Relaxed structures: Pnnm CuSe2(010) on Cmcm CaTi2O4(001)

4 cells of CuSe2(010) on 5 of CaTi2O4(001), with [10-2] along [510]; the film is strained by +2.7% and −3.1% in the plane and +0.7% along its normal. The learned potential PET-MAD placed the film on the substrate, for up to three pairs of terminations. DFT then relaxed up to 6 Å on each side of the interface, with the rest of the substrate held and the rest of the film rigid, and the same atoms of each slab alone.

The interface (15 Ca, 16 Cu, 60 O, 32 Se and 30 Ti atoms), relaxed in r2SCAN+rVV10:
153
Lattice="-7.6752 -4.8498 0 7.6752 -4.8498 0 0 0 40.32" pbc="T T F"
O -3.072 -7.186 6.862
O -0.002 -7.186 6.862
O 3.068 -7.186 6.862
O -1.537 -2.336 6.862
O 1.533 -2.336 6.862
Ti -1.536 -8.321 7.442
Ti 1.534 -8.321 7.442
Ti -3.071 -3.471 7.442
Ti -0.001 -3.471 7.442
Ti 3.069 -3.471 7.442
O -0.001 -9.604 7.94
O -4.606 -4.754 7.94
O -1.536 -4.754 7.94
O 1.534 -4.754 7.94
O 4.604 -4.754 7.94
Ti -3.068 -6.003 8.483
Ti 0.002 -6.003 8.483
Ti 3.072 -6.003 8.483
Ti -1.533 -1.153 8.483
Ti 1.537 -1.153 8.483
O -1.535 -7.406 9.048
O 1.535 -7.406 9.048
O -3.07 -2.556 9.048
O 0 -2.556 9.048
O 3.07 -2.556 9.048
Ca 0.001 -8.556 10.428
O -6.141 -5.445 10.392
O -3.071 -5.445 10.392
O -0.001 -5.445 10.392
O 3.069 -5.445 10.392
O 6.139 -5.445 10.392
Ca -4.604 -3.706 10.428
Ca -1.534 -3.706 10.428
Ca 1.536 -3.706 10.428
Ca 4.606 -3.706 10.428
O -1.535 -7.438 11.818
O 1.535 -7.438 11.818
O -3.07 -2.589 11.818
O 0 -2.589 11.818
O 3.07 -2.589 11.818
Ti -3.07 -6.05 12.247
Ti 0 -6.05 12.247
Ti 3.07 -6.05 12.247
Ti -1.535 -1.2 12.247
Ti 1.535 -1.2 12.247
O -4.605 -4.85 12.89
O -1.535 -4.85 12.89
O 1.535 -4.85 12.89
O 4.605 -4.85 12.89
O 0 0 12.89
Ti -1.535 -8.499 13.532
Ti 1.535 -8.499 13.532
Ti -3.07 -3.65 13.532
Ti 0 -3.65 13.532
Ti 3.07 -3.65 13.532
O -3.07 -7.111 13.961
O 0 -7.111 13.961
O 3.07 -7.111 13.961
O -1.535 -2.261 13.961
O 1.535 -2.261 13.961
Ca -4.605 -6.021 15.396
Ca -1.535 -6.021 15.396
Ca 1.535 -6.021 15.396
Ca 4.605 -6.021 15.396
O -6.14 -4.256 15.396
O -3.07 -4.256 15.396
O 0 -4.256 15.396
O 3.07 -4.256 15.396
O 6.14 -4.256 15.396
Ca 0 -1.171 15.396
O -3.072 -7.157 16.827
O -0.008 -7.155 16.811
O 3.065 -7.157 16.802
O -1.529 -2.307 16.803
O 1.543 -2.305 16.815
Ti -1.537 -8.483 17.235
Ti 1.528 -8.502 17.24
Ti -3.068 -3.661 17.246
Ti 0.007 -3.648 17.238
Ti 3.072 -3.631 17.234
O -4.602 -4.926 17.732
O -1.54 -4.926 17.733
O 1.527 -4.91 17.784
O 4.607 -4.901 17.813
O 0.009 -0.066 17.767
Ti 3.057 -6.09 18.537
Ti -1.516 -1.234 18.542
Ti -0.021 -6.062 18.584
Ti -3.072 -6.028 18.631
Ti 1.553 -1.204 18.597
O -1.543 -7.47 19.013
O 1.511 -7.464 18.978
O -3.066 -2.604 18.96
O 0.024 -2.617 18.984
O 3.074 -2.619 19.021
O -6.087 -5.214 20.149
O -3.075 -5.131 20.147
O 3.04 -5.43 20.195
O 6.188 -5.404 20.189
O -0.065 -5.256 20.157
Ca 4.603 -3.89 20.363
Ca -0.031 -8.608 20.527
Ca 1.559 -3.81 20.478
Ca -4.631 -3.558 20.671
Ca -1.498 -3.582 20.651
Se -2.96 -6.983 22.573
Se 0.961 -6.957 22.642
Se 0.739 -2.118 22.618
Se -3.005 -2.137 22.697
Cu -4.889 -5.705 23.57
Cu -1.073 -5.693 23.583
Cu 2.791 -5.625 23.628
Cu -1.086 -0.793 23.618
Se 0.892 -9.041 23.75
Se 0.816 -4.177 23.77
Se -2.989 -4.188 23.876
Se 4.7 -4.131 23.858
Se -4.911 -6.583 25.866
Se -1.057 -6.58 25.876
Se 2.769 -6.561 25.907
Se -1.063 -1.715 25.901
Cu -2.984 -3.152 26.614
Cu 4.69 -3.139 26.624
Cu 0.855 -7.967 26.686
Cu 0.852 -3.116 26.682
Se -4.911 -4.613 27.163
Se -1.058 -4.611 27.172
Se 2.769 -4.596 27.198
Se 6.612 -4.599 27.192
Se -2.983 -7.036 29.078
Se 0.855 -7.036 29.078
Se -2.983 -2.186 29.078
Se 0.855 -2.186 29.078
Cu -4.904 -5.554 29.805
Cu -1.067 -5.554 29.805
Cu 2.771 -5.554 29.805
Cu -1.067 -0.705 29.805
Se 0.851 -8.922 30.452
Se -2.986 -4.073 30.452
Se 0.851 -4.073 30.452
Se 4.689 -4.073 30.452
Se -4.905 -6.423 32.35
Se -1.067 -6.423 32.35
Se 2.771 -6.423 32.35
Se -1.067 -1.573 32.35
Cu 0.853 -8.021 32.743
Cu -2.985 -3.171 32.743
Cu 0.853 -3.171 32.743
Cu 4.691 -3.171 32.743
Se -4.904 -4.476 33.654
Se -1.067 -4.476 33.654
Se 2.771 -4.476 33.654
Se 6.609 -4.476 33.654

The strained slab of Pnnm CuSe2(010) alone (16 Cu and 32 Se atoms), relaxed in r2SCAN+rVV10:
48
Lattice="-7.6752 -4.8498 0 7.6752 -4.8498 0 0 0 24" pbc="T T F"
Se -2.983 -6.964 6.506
Se 0.854 -6.965 6.506
Se -2.984 -2.114 6.505
Se 0.854 -2.115 6.506
Cu -4.903 -5.692 7.397
Cu -1.064 -5.692 7.397
Cu 2.773 -5.693 7.397
Cu -1.065 -0.843 7.397
Se 0.854 -9.001 7.683
Se -2.983 -4.152 7.679
Se 0.854 -4.151 7.683
Se 4.692 -4.152 7.681
Se -1.064 -6.625 9.721
Se 2.774 -6.626 9.721
Se -1.064 -1.776 9.721
Se 2.774 -1.776 9.721
Cu 0.854 -8.082 10.406
Cu -2.983 -3.232 10.407
Cu 0.855 -3.233 10.405
Cu 4.692 -3.232 10.406
Se -4.902 -4.701 11.043
Se -1.064 -4.701 11.043
Se 2.774 -4.702 11.043
Se 6.611 -4.701 11.044
Se -2.982 -7.127 12.86
Se 0.856 -7.127 12.86
Se -2.982 -2.277 12.86
Se 0.856 -2.277 12.86
Cu -4.903 -5.645 13.588
Cu -1.065 -5.645 13.588
Cu 2.773 -5.645 13.588
Cu -1.065 -0.796 13.588
Se 0.853 -9.014 14.234
Se -2.985 -4.164 14.234
Se 0.853 -4.164 14.234
Se 4.69 -4.164 14.234
Se -4.903 -6.514 16.132
Se -1.066 -6.514 16.132
Se 2.772 -6.514 16.132
Se -1.066 -1.665 16.132
Cu 0.855 -8.112 16.526
Cu -2.983 -3.262 16.526
Cu 0.855 -3.262 16.526
Cu 4.692 -3.262 16.526
Se -4.903 -4.567 17.436
Se -1.065 -4.567 17.436
Se 2.772 -4.567 17.436
Se 6.61 -4.567 17.436

The interface (15 Ca, 16 Cu, 60 O, 32 Se and 30 Ti atoms), relaxed in r2SCAN+rVV10:
153
Lattice="-7.6752 -4.8498 0 7.6752 -4.8498 0 0 0 40.32" pbc="T T F"
Ca 0.004 -8.654 7.21
O -6.138 -5.354 7.184
O -3.068 -5.354 7.184
O 0.002 -5.354 7.184
O 3.073 -5.354 7.184
O 6.143 -5.354 7.184
Ca -4.601 -3.804 7.21
Ca -1.531 -3.804 7.21
Ca 1.539 -3.804 7.21
Ca 4.609 -3.804 7.21
O -1.533 -7.455 8.447
O 1.537 -7.455 8.447
O -3.068 -2.605 8.447
O 0.002 -2.606 8.447
O 3.072 -2.606 8.447
Ti -3.065 -6.047 8.893
Ti 0.005 -6.047 8.893
Ti 3.075 -6.047 8.893
Ti -1.53 -1.197 8.893
Ti 1.54 -1.197 8.893
O -4.602 -4.851 9.587
O -1.532 -4.851 9.587
O 1.538 -4.851 9.587
O 4.608 -4.851 9.587
O 0.003 -0.001 9.587
Ti -1.533 -8.494 10.229
Ti 1.537 -8.494 10.229
Ti -3.068 -3.644 10.229
Ti 0.002 -3.644 10.229
Ti 3.072 -3.644 10.229
O -3.069 -7.114 10.629
O 0.001 -7.114 10.629
O 3.071 -7.114 10.629
O -1.534 -2.264 10.629
O 1.536 -2.264 10.629
Ca -4.605 -6.021 12.059
Ca -1.535 -6.021 12.059
Ca 1.535 -6.021 12.059
Ca 4.605 -6.021 12.059
O -6.14 -4.256 12.059
O -3.07 -4.256 12.059
O 0 -4.256 12.059
O 3.07 -4.256 12.059
O 6.14 -4.256 12.059
Ca 0 -1.171 12.059
O -3.07 -7.111 13.494
O 0 -7.111 13.494
O 3.07 -7.111 13.494
O -1.535 -2.261 13.494
O 1.535 -2.261 13.494
Ti -1.535 -8.499 13.923
Ti 1.535 -8.499 13.923
Ti -3.07 -3.65 13.923
Ti 0 -3.65 13.923
Ti 3.07 -3.65 13.923
O -4.605 -4.85 14.565
O -1.535 -4.85 14.565
O 1.535 -4.85 14.565
O 4.605 -4.85 14.565
O 0 0 14.565
Ti -3.07 -6.05 15.208
Ti 0 -6.05 15.208
Ti 3.07 -6.05 15.208
Ti -1.535 -1.2 15.208
Ti 1.535 -1.2 15.208
O -1.535 -7.438 15.637
O 1.535 -7.438 15.637
O -3.07 -2.589 15.637
O 0 -2.589 15.637
O 3.07 -2.589 15.637
O -6.151 -5.435 17.024
O -3.078 -5.447 17.014
O 0.007 -5.447 17.014
O 3.08 -5.435 17.024
O 6.14 -5.423 17.019
Ca 0.003 -8.521 17.092
Ca -4.602 -3.682 17.091
Ca -1.535 -3.688 17.081
Ca 1.531 -3.683 17.09
Ca 4.602 -3.671 17.092
O -1.535 -7.374 18.453
O 1.551 -7.372 18.459
O -3.058 -2.527 18.462
O -0.013 -2.526 18.462
O 3.053 -2.522 18.458
Ti -3.065 -6.031 18.956
Ti -0.006 -6.032 18.956
Ti 3.07 -6.024 18.965
Ti -1.535 -1.165 18.956
Ti 1.534 -1.174 18.965
O -4.582 -4.724 19.334
O -1.535 -4.721 19.272
O 1.511 -4.724 19.333
O 0.007 -9.561 19.392
O 4.597 -4.711 19.39
Ti -1.536 -8.358 20.2
Ti 1.55 -8.38 20.182
Ti -3.053 -3.534 20.178
Ti -0.017 -3.533 20.179
Ti 3.055 -3.53 20.18
O 3.107 -7.127 20.534
O 1.498 -2.276 20.534
O -1.536 -2.219 20.505
O -3.092 -7.142 20.561
O 0.02 -7.142 20.562
Se -1.533 -4.665 22.181
Se -5.429 -4.786 22.337
Se 2.347 -4.784 22.334
Se 6.133 -4.791 22.392
Cu -3.513 -6.309 23.433
Cu 0.419 -6.3 23.424
Cu 4.217 -6.19 23.353
Cu 0.369 -1.337 23.353
Se -1.545 -7.652 23.71
Se -1.544 -2.864 23.714
Se 2.335 -7.726 23.755
Se 2.246 -2.879 23.758
Se -3.454 -5.225 25.575
Se 0.368 -5.226 25.574
Se 4.213 -5.23 25.6
Se 0.377 -0.38 25.601
Cu -1.544 -8.581 26.226
Cu -1.543 -3.752 26.237
Cu -5.369 -3.738 26.237
Cu 2.282 -3.739 26.238
Se -3.466 -7.138 26.94
Se 0.378 -7.139 26.939
Se -3.444 -2.297 26.954
Se 0.357 -2.297 26.955
Se -5.38 -4.706 28.738
Se -1.542 -4.706 28.738
Se 2.295 -4.706 28.738
Se 6.133 -4.706 28.738
Cu -3.463 -6.187 29.465
Cu 0.374 -6.187 29.465
Cu 4.212 -6.187 29.465
Cu 0.374 -1.337 29.465
Se -1.545 -7.669 30.112
Se 2.292 -7.669 30.112
Se -1.545 -2.819 30.112
Se 2.292 -2.819 30.112
Se -3.464 -5.318 32.01
Se 0.374 -5.318 32.01
Se 4.211 -5.318 32.01
Se 0.374 -0.469 32.01
Cu -1.544 -8.57 32.404
Cu -5.381 -3.72 32.404
Cu -1.544 -3.72 32.404
Cu 2.294 -3.72 32.404
Se -3.463 -7.266 33.314
Se 0.374 -7.266 33.314
Se -3.463 -2.416 33.314
Se 0.374 -2.416 33.314
